Relaxed point defects in Ca3Al2P4 (C2/c)

Each is one defect in a periodic cell, named by the atoms that it adds and removes. Nearby atoms may have rearranged, and its site needn't be the most stable one. Unless it was free, the lattice is the bulk crystal's, which may come from another functional.

La in place of one Ca atom (Al12Ca17LaP24, charge -1, atomic moments summing to 0.6 μB), loosely relaxed in r2SCAN:
54
Lattice="0 9.8205 0 -6.3594 4.9102 6.4605 12.5868 0 6.46" pbc="T T T"
Ca -0.015 0.956 1.613
Al 3.722 3.69 2.651
P 1.95 8.966 2.818
P 1.416 3.199 3.04
Ca 1.462 6.159 3.124
Ca 4.803 8.56 3.307
P 4.859 1.704 3.395
P -1.473 6.626 3.368
Ca -1.497 3.672 3.473
P 4.315 5.755 3.641
P -2.009 10.67 3.649
Al 2.563 11.032 3.79
Ca 6.293 3.962 4.841
Ca -0.043 8.867 4.853
Al 10.004 1.224 5.873
Al 3.701 6.138 5.873
Al -2.654 11 5.893
P -4.381 5.748 6.04
P 8.271 5.76 6.045
P 1.967 10.637 6.027
P 7.708 1.71 6.308
La 1.396 3.703 6.293
P 1.412 6.697 6.297
Ca -4.855 8.541 6.319
Ca 7.774 8.564 6.272
P -4.954 11.502 6.312
P 11.143 3.212 6.617
Ca -1.489 6.112 6.622
Ca 11.082 6.179 6.638
P 4.87 8.131 6.605
Ca 4.767 11.092 6.572
P -1.54 12.968 6.653
P 4.337 4.09 6.894
P -2.05 8.941 6.864
P 10.586 8.984 6.865
Al 8.849 3.701 7.044
Al 2.572 8.61 7.036
Al -3.814 13.498 7.039
Ca 6.272 5.878 8.075
Ca -0.056 10.731 8.052
Al 3.696 3.683 9.116
Al 9.977 8.618 9.106
P 8.24 4.068 9.281
P 1.935 8.969 9.273
Ca 1.404 6.161 9.437
P 7.679 8.13 9.534
Ca 7.756 11.087 9.509
P 1.391 13.012 9.518
P 4.829 11.511 9.849
Ca 4.75 8.552 9.858
P 4.258 5.755 10.098
Al 8.822 6.135 10.269
Al 2.528 11.023 10.263
Ca 6.236 13.777 11.306

La in place of one Ca atom (Al12Ca17LaP24, charge -3, atomic moments summing to 0.7 μB), loosely relaxed in r2SCAN:
54
Lattice="0 9.8205 0 -6.3594 4.9102 6.4605 12.5868 0 6.46" pbc="T T T"
Ca -0.027 0.956 1.628
Al 3.702 3.706 2.652
P 1.945 8.972 2.822
P 1.4 3.195 3.03
Ca 4.823 8.577 3.218
Ca 1.454 6.145 3.27
P 4.847 1.704 3.364
P -1.472 6.628 3.386
Ca -1.463 3.656 3.574
P 4.326 5.761 3.632
P -2.029 10.661 3.64
Al -3.759 6.127 3.827
Al 2.547 11.053 3.813
Ca 6.299 3.961 4.821
Ca -0.028 8.899 4.862
Al 9.997 1.22 5.853
Al 3.721 6.138 5.863
Al -2.677 10.998 5.88
P -4.397 5.735 6.048
P 1.968 10.634 6.042
P 8.277 5.744 6.054
Ca 7.761 8.554 6.171
P 7.712 1.706 6.312
La 1.392 3.712 6.341
P 1.437 6.712 6.31
P -4.982 11.494 6.296
Ca -4.846 8.545 6.397
Ca 4.751 11.104 6.513
P 11.141 3.207 6.595
Ca -1.468 6.1 6.586
P 4.888 8.134 6.596
P -1.557 12.959 6.634
Ca 11.074 6.17 6.673
P 4.389 4.105 6.891
P -2.037 8.953 6.865
P 10.573 8.981 6.859
Al 2.591 8.628 7.046
Al 8.853 3.692 7.05
Al -3.822 13.48 7.051
Ca 6.293 5.883 8.072
Ca -0.039 10.745 8.053
Al 3.667 3.693 9.073
Al 9.971 8.607 9.103
P 8.255 4.061 9.29
Ca 1.399 6.157 9.348
P 1.95 8.979 9.287
Ca 7.746 11.075 9.5
P 7.678 8.12 9.561
P 1.377 13.002 9.557
Ca 4.751 8.555 9.847
P 4.829 11.521 9.835
P 4.25 5.753 10.08
Al 2.533 11.031 10.278
Ca 6.218 13.762 11.292

La in place of one Ca atom (Al12Ca17LaP24, charge -2, atomic moments summing to 0.3 μB), relaxed in r2SCAN:
54
Lattice="0 9.8205 0 -6.3594 4.9102 6.4605 12.5868 0 6.46" pbc="T T T"
Ca -0.018 0.951 1.613
Al 3.717 3.679 2.637
P 1.951 8.957 2.804
P 1.416 3.176 3.02
Ca 1.456 6.133 3.233
Ca 4.81 8.537 3.272
P 4.859 1.69 3.395
P -1.476 6.627 3.363
Ca -1.485 3.664 3.529
P 4.328 5.738 3.621
P -2.022 10.663 3.642
Al 2.566 11.016 3.786
Ca 6.302 3.949 4.826
Ca -0.032 8.877 4.855
Al 10.005 1.22 5.85
Al 3.694 6.115 5.846
Al -2.662 10.984 5.894
P -4.389 5.72 6.031
P 1.983 10.64 6.032
P 8.281 5.738 6.054
Ca 7.777 8.546 6.235
P 7.713 1.697 6.32
La 1.421 3.685 6.303
P 1.418 6.707 6.308
Ca -4.846 8.519 6.344
P -4.969 11.479 6.304
P 11.149 3.203 6.602
Ca -1.474 6.1 6.578
Ca 11.08 6.175 6.647
P 4.879 8.123 6.595
Ca 4.766 11.099 6.556
P -1.536 12.942 6.655
P 4.359 4.095 6.883
P -2.045 8.931 6.853
P 10.583 8.987 6.852
Al 2.586 8.614 7.035
Al -3.812 13.472 7.032
Al 8.86 3.687 7.055
Ca -0.044 10.727 8.046
Ca 6.277 5.872 8.065
Al 3.683 3.684 9.087
Al 9.979 8.614 9.092
P 8.246 4.068 9.287
P 1.949 8.972 9.276
Ca 1.405 6.162 9.387
P 7.681 8.135 9.532
Ca 7.756 11.089 9.506
P 1.384 12.999 9.531
Ca 4.754 8.544 9.842
P 4.822 11.506 9.836
P 4.257 5.749 10.076
Al 8.824 6.136 10.269
Al 2.526 11.02 10.274
Ca 6.226 13.762 11.29

La in place of one Ca atom (Al12Ca17LaP24, atomic moments summing to 0.3 μB), loosely relaxed in r2SCAN:
54
Lattice="0 9.8205 0 -6.3594 4.9102 6.4605 12.5868 0 6.46" pbc="T T T"
Ca -0.006 0.939 1.606
Al -2.589 8.592 2.649
Al 3.717 3.69 2.654
P 1.968 8.974 2.816
Ca 1.491 6.186 3.007
P 1.403 3.21 3.064
P 4.855 1.706 3.399
Ca -1.55 3.632 3.358
P -1.455 6.591 3.379
Ca 4.811 8.56 3.354
P 4.317 5.75 3.638
P -1.997 10.647 3.64
Al 2.561 11.034 3.799
Ca 6.296 3.947 4.836
Ca -0.032 8.844 4.843
Al 10.012 1.207 5.875
Al 3.716 6.15 5.865
Al -2.648 10.999 5.869
P -4.365 5.744 6.04
P 8.263 5.752 6.033
P 1.975 10.64 6.039
P 7.713 1.697 6.299
La 1.391 3.678 6.309
P 1.423 6.662 6.293
Ca -4.861 8.536 6.265
Ca 7.787 8.553 6.303
P -4.942 11.505 6.306
P 11.15 3.2 6.608
Ca 11.077 6.167 6.614
P 4.866 8.122 6.602
Ca 4.789 11.08 6.596
P -1.517 12.986 6.608
Ca -1.526 6.139 6.691
P 4.307 4.076 6.884
P -2.056 8.945 6.864
P 10.596 8.967 6.865
Al 8.848 3.694 7.025
Al 2.567 8.603 7.032
Al -3.804 13.502 7.031
Ca 6.274 5.869 8.076
Ca -0.056 10.709 8.062
Al 3.693 3.679 9.13
P 8.224 4.059 9.262
P 1.933 8.947 9.269
Ca 1.414 6.145 9.463
P 7.693 8.116 9.528
Ca 7.764 11.08 9.499
P 1.388 12.998 9.499
P 4.828 11.505 9.842
Ca 4.75 8.544 9.862
P 4.266 5.747 10.098
Al 2.527 11.007 10.25
Al 8.829 6.114 10.261
Ca 6.242 13.77 11.305

La in place of one Ca atom (Al24Ca35LaP48, charge +1), relaxed in r2SCAN:
108
Lattice="-12.6308 0 0.0003 -0.088 0 12.9206 -6.3154 14.7308 0.0001" pbc="T T T"
Ca -7.835 1.265 0.185
P -1.434 3.22 0.158
Ca -14.16 6.184 0.18
P -7.752 8.127 0.158
Ca -7.836 11.087 0.192
P -14.068 13.041 0.159
P -8.3 4.066 0.425
P -14.606 8.98 0.424
P -8.291 13.888 0.424
Al -3.749 3.692 0.569
Al -10.059 8.605 0.572
Al -16.374 13.518 0.57
Ca -12.644 0.961 1.612
Ca -6.326 5.884 1.617
Ca -12.637 10.788 1.619
Al -8.896 3.686 2.662
Al -15.219 8.596 2.661
Al -8.904 13.509 2.661
P -4.375 4.069 2.805
P -10.674 8.981 2.815
P -16.999 13.889 2.813
Ca -4.807 1.261 3.034
Ca -11.127 6.197 2.968
Ca -4.809 11.079 3.042
P -11.215 3.213 3.094
P -4.898 8.124 3.085
P -11.211 13.038 3.083
P -7.776 1.686 3.392
Ca -14.205 3.644 3.361
P -14.086 6.593 3.389
Ca -7.856 8.555 3.408
P -7.771 11.508 3.387
Ca -14.169 13.45 3.407
P -14.623 10.655 3.648
P -1.987 0.839 3.65
P -8.317 5.744 3.658
Al -10.071 1.198 3.795
Al -3.768 6.122 3.803
Al -10.079 11.039 3.806
Ca -6.34 3.932 4.84
Ca -12.664 8.851 4.844
Ca -6.353 13.741 4.843
Al -2.62 1.203 5.879
Al -8.897 6.154 5.891
Al -15.238 11.03 5.882
P -4.389 5.739 6.042
P -10.695 10.659 6.044
P -10.676 0.811 6.062
La -11.154 3.637 6.229
P -4.92 1.685 6.309
P -11.225 6.604 6.332
Ca -4.83 8.55 6.273
P -17.549 11.5 6.31
Ca -11.153 13.451 6.277
P -1.488 3.221 6.614
P -7.791 8.132 6.627
P -14.106 13.033 6.611
Ca -7.84 1.24 6.664
Ca -14.23 6.199 6.663
Ca -7.876 11.089 6.651
P -8.32 4.07 6.894
P -14.645 8.982 6.884
P -8.34 13.887 6.879
Al -3.809 3.687 7.046
Al -10.096 8.623 7.05
Al -16.405 13.471 7.054
Ca -12.708 0.909 8.104
Ca -6.352 5.892 8.097
Ca -12.683 10.79 8.082
Al -8.934 3.687 9.142
Al -15.263 8.601 9.123
Al -8.953 13.508 9.124
P -4.408 4.066 9.281
P -10.724 8.979 9.282
P -17.034 13.88 9.279
Ca -4.852 1.261 9.52
P -11.255 3.206 9.471
P -4.941 8.128 9.543
Ca -4.858 11.077 9.519
P -11.258 13.038 9.542
Ca -11.173 6.191 9.558
P -7.816 1.685 9.847
P -14.133 6.595 9.848
P -7.818 11.508 9.842
Ca -14.225 3.639 9.888
Ca -7.904 8.554 9.895
Ca -14.213 13.451 9.895
P -2.038 0.836 10.119
P -8.35 5.744 10.119
P -14.671 10.657 10.115
Al -10.122 1.205 10.257
Al -3.81 6.128 10.271
Al -10.126 11.039 10.269
Ca -6.389 3.935 11.318
Ca -12.714 8.857 11.312
Ca -6.394 13.748 11.315
Al -2.657 1.212 12.357
Al -8.969 6.126 12.358
Al -15.287 11.036 12.355
P -10.744 0.847 12.498
P -4.43 5.748 12.505
P -10.741 10.656 12.506
Ca -11.199 3.638 12.726
Ca -4.877 8.551 12.741
Ca -11.195 13.455 12.741
P -4.965 1.686 12.77
P -11.281 6.596 12.762
P -17.594 11.513 12.779

La in place of one Ca atom (Al12Ca17LaP24, charge +1), relaxed in HSE06:
54
Lattice="0 9.8205 0 -6.3594 4.9102 6.4605 12.5868 0 6.46" pbc="T T T"
Ca -0.015 0.956 1.612
Al 3.725 3.688 2.655
Al -2.588 8.603 2.658
P 1.961 8.982 2.827
Ca 1.487 6.199 2.95
P 1.413 3.219 3.103
P 4.858 1.689 3.389
Ca -1.574 3.64 3.353
P -1.457 6.596 3.394
Ca 4.786 8.542 3.406
P 4.3 5.75 3.639
P -1.994 10.66 3.649
Al 2.566 11.026 3.8
Ca 6.285 3.956 4.842
Ca -0.042 8.845 4.842
Al 10.021 1.217 5.885
Al 3.727 6.155 5.869
Al -2.63 11.034 5.871
P 8.256 5.758 6.025
P -4.376 5.745 6.051
P 1.976 10.639 6.064
Ca -4.859 8.542 6.237
P 7.711 1.693 6.299
La 1.465 3.634 6.257
P 1.405 6.6 6.337
Ca 7.804 8.548 6.331
P -4.927 11.514 6.308
P 11.15 3.222 6.612
Ca -1.599 6.203 6.633
Ca 11.061 6.191 6.622
P 4.847 8.131 6.602
Ca 4.799 11.085 6.646
P -1.488 13.041 6.613
P 4.287 4.078 6.869
P -2.056 8.983 6.868
P 10.6 8.984 6.875
Al 8.84 3.702 7.023
Al -3.803 13.513 7.042
Al 2.557 8.586 7.063
Ca 6.272 5.881 8.077
Ca -0.076 10.72 8.09
Al 3.692 3.689 9.124
P 8.216 4.079 9.259
P 1.916 8.971 9.276
P 1.372 13.029 9.446
P 7.689 8.133 9.53
Ca 7.773 11.099 9.493
Ca 1.454 6.186 9.573
P 4.817 11.506 9.835
Ca 4.738 8.543 9.902
P 4.271 5.743 10.105
Al 2.512 11.033 10.244
Al 8.819 6.126 10.265
Ca 6.238 13.768 11.304

La in place of one Ca atom (Al12Ca17LaP24, atomic moments summing to 0.3 μB), relaxed in HSE06:
54
Lattice="0 9.8205 0 -6.3594 4.9102 6.4605 12.5868 0 6.46" pbc="T T T"
Ca -0.011 0.952 1.613
Al -2.593 8.602 2.649
Al 3.715 3.702 2.662
P 1.97 8.991 2.818
Ca 1.497 6.199 3.022
P 1.399 3.228 3.077
P 4.852 1.712 3.405
Ca -1.558 3.642 3.368
P -1.456 6.6 3.379
Ca 4.803 8.565 3.354
P 4.32 5.761 3.638
P -2 10.657 3.644
Al 2.554 11.049 3.812
Ca 6.295 3.958 4.842
Ca -0.036 8.858 4.847
Al 10.005 1.22 5.875
Al 3.713 6.161 5.863
Al -2.644 11.009 5.874
P -4.371 5.747 6.048
P 8.262 5.758 6.04
P 1.971 10.65 6.051
P 7.704 1.705 6.311
La 1.412 3.67 6.314
P 1.415 6.657 6.288
Ca -4.86 8.541 6.283
Ca 7.79 8.559 6.279
P -4.942 11.51 6.306
P 11.144 3.214 6.61
Ca 11.069 6.183 6.622
P 4.858 8.137 6.605
Ca 4.774 11.098 6.598
P -1.504 13 6.611
Ca -1.547 6.16 6.696
P 4.297 4.09 6.884
P -2.059 8.956 6.869
P 10.591 8.982 6.864
Al 8.842 3.702 7.035
Al 2.556 8.609 7.036
Al -3.802 13.506 7.035
Ca 6.273 5.884 8.077
Ca -0.058 10.711 8.066
Al 3.695 3.69 9.131
P 8.219 4.072 9.271
P 1.932 8.964 9.275
Ca 1.426 6.166 9.449
P 7.69 8.127 9.535
Ca 7.764 11.087 9.495
P 1.384 13.014 9.488
P 4.823 11.511 9.844
Ca 4.743 8.551 9.872
P 4.266 5.756 10.101
Al 8.827 6.126 10.27
Al 2.52 11.022 10.255
Ca 6.236 13.775 11.307

La in place of one Ca atom (Al12Ca17LaP24, charge -1, atomic moments summing to 0.6 μB), relaxed in HSE06:
54
Lattice="0 9.8205 0 -6.3594 4.9102 6.4605 12.5868 0 6.46" pbc="T T T"
Ca -0.016 0.959 1.617
Al -2.604 8.617 2.645
Al 3.72 3.679 2.653
P 1.958 8.974 2.812
P 1.411 3.204 3.052
Ca 1.476 6.169 3.133
Ca 4.794 8.546 3.31
P 4.861 1.692 3.4
P -1.47 6.62 3.368
Ca -1.517 3.66 3.494
P 4.316 5.744 3.639
P -2.013 10.667 3.651
Al 2.56 11.034 3.8
Ca 6.292 3.959 4.842
Ca -0.036 8.878 4.85
Al 10.003 1.227 5.868
Al 3.703 6.145 5.867
Al -2.649 10.995 5.9
P -4.376 5.737 6.044
P 8.269 5.759 6.047
P 1.969 10.642 6.038
P 7.707 1.714 6.319
La 1.414 3.685 6.278
P 1.411 6.679 6.295
Ca -4.85 8.532 6.325
Ca 7.776 8.567 6.252
P -4.955 11.495 6.307
P 11.146 3.214 6.604
Ca -1.498 6.121 6.607
Ca 11.076 6.181 6.649
P 4.868 8.136 6.604
Ca 4.757 11.1 6.574
P -1.519 12.964 6.653
P 4.323 4.098 6.888
P -2.047 8.934 6.865
P 10.583 8.989 6.861
Al 8.854 3.703 7.048
Al 2.565 8.608 7.035
Al -3.804 13.488 7.039
Ca 6.273 5.884 8.075
Ca -0.059 10.721 8.054
Al 3.693 3.69 9.112
P 8.236 4.073 9.284
P 1.934 8.973 9.276
Ca 1.418 6.172 9.423
P 7.682 8.136 9.538
Ca 7.759 11.093 9.505
P 1.386 13.022 9.498
P 4.821 11.514 9.843
Ca 4.744 8.556 9.867
P 4.261 5.759 10.094
Al 8.821 6.136 10.272
Al 2.518 11.031 10.261
Ca 6.233 13.774 11.306

La in place of one Ca atom (Al12Ca17LaP24, charge -2, atomic moments summing to 0.3 μB), relaxed in HSE06:
54
Lattice="0 9.8205 0 -6.3594 4.9102 6.4605 12.5868 0 6.46" pbc="T T T"
Ca -0.019 0.955 1.617
Al 3.717 3.678 2.641
P 1.955 8.965 2.804
P 1.412 3.19 3.037
Ca 1.477 6.144 3.235
Ca 4.801 8.53 3.28
P 4.862 1.683 3.389
P -1.472 6.614 3.371
Ca -1.499 3.639 3.538
P 4.326 5.735 3.625
P -2.024 10.655 3.644
Al 2.564 11.023 3.798
Ca 6.304 3.948 4.826
Ca -0.026 8.887 4.857
Al 10.002 1.221 5.848
Al 3.685 6.107 5.847
Al -2.653 10.984 5.9
P -4.386 5.721 6.038
P 1.985 10.638 6.042
P 8.286 5.745 6.058
Ca 7.77 8.553 6.213
P 7.712 1.7 6.328
La 1.427 3.679 6.309
P 1.4 6.687 6.299
P -4.964 11.481 6.291
Ca -4.845 8.521 6.353
P 11.149 3.206 6.592
Ca -1.488 6.113 6.583
P 4.87 8.116 6.592
Ca 4.763 11.096 6.552
Ca 11.084 6.173 6.656
P -1.517 12.95 6.651
P 10.578 8.984 6.848
P 4.362 4.09 6.873
P -2.043 8.924 6.85
Al 2.574 8.604 7.035
Al -3.804 13.469 7.033
Al 8.86 3.689 7.053
Ca -0.044 10.721 8.044
Ca 6.276 5.874 8.062
Al 3.686 3.69 9.075
Al 9.985 8.609 9.092
P 8.251 4.071 9.284
P 1.95 8.975 9.281
Ca 1.418 6.176 9.372
P 7.685 8.135 9.534
Ca 7.758 11.09 9.5
P 1.386 13.008 9.509
P 4.819 11.511 9.833
Ca 4.746 8.547 9.851
P 4.256 5.748 10.078
Al 8.821 6.134 10.274
Al 2.521 11.027 10.272
Ca 6.224 13.763 11.29

La in place of one Ca atom (Al12Ca17LaP24, charge -3, atomic moments summing to 0.6 μB), relaxed in HSE06:
54
Lattice="0 9.8205 0 -6.3594 4.9102 6.4605 12.5868 0 6.46" pbc="T T T"
Ca -0.022 0.956 1.632
Al 3.698 3.701 2.656
P 1.95 8.979 2.821
P 1.392 3.203 3.039
Ca 4.819 8.57 3.218
Ca 1.472 6.156 3.295
P 4.843 1.7 3.37
P -1.466 6.62 3.391
Ca -1.473 3.64 3.599
P 4.329 5.757 3.627
P -2.033 10.66 3.635
Al -3.758 6.125 3.829
Al 2.542 11.059 3.823
Ca 6.299 3.956 4.815
Ca -0.021 8.913 4.868
Al 9.994 1.221 5.845
Al 3.717 6.13 5.856
Al -2.67 10.994 5.882
P -4.393 5.722 6.049
P 8.281 5.747 6.058
P 1.97 10.644 6.054
Ca 7.757 8.563 6.152
P 7.713 1.709 6.325
P 1.431 6.698 6.308
P -4.982 11.486 6.284
La 1.412 3.701 6.364
Ca -4.842 8.533 6.399
Ca 4.739 11.116 6.52
P 11.141 3.206 6.581
Ca -1.477 6.111 6.594
P 4.881 8.133 6.59
P -1.539 12.955 6.628
Ca 11.077 6.169 6.685
P 4.399 4.11 6.885
P -2.038 8.948 6.864
P 10.571 8.982 6.855
Al 2.581 8.627 7.041
Al 8.856 3.693 7.056
Al -3.812 13.467 7.052
Ca 6.289 5.884 8.069
Ca -0.042 10.743 8.05
Al 3.662 3.7 9.056
Al 9.98 8.605 9.104
P 8.257 4.061 9.295
Ca 1.4 6.163 9.318
P 1.95 8.985 9.288
Ca 7.745 11.076 9.49
P 7.684 8.123 9.561
P 1.371 13.008 9.55
P 4.823 11.525 9.827
Ca 4.744 8.562 9.852
P 4.244 5.757 10.071
Al 2.526 11.04 10.277
Ca 6.212 13.76 11.288
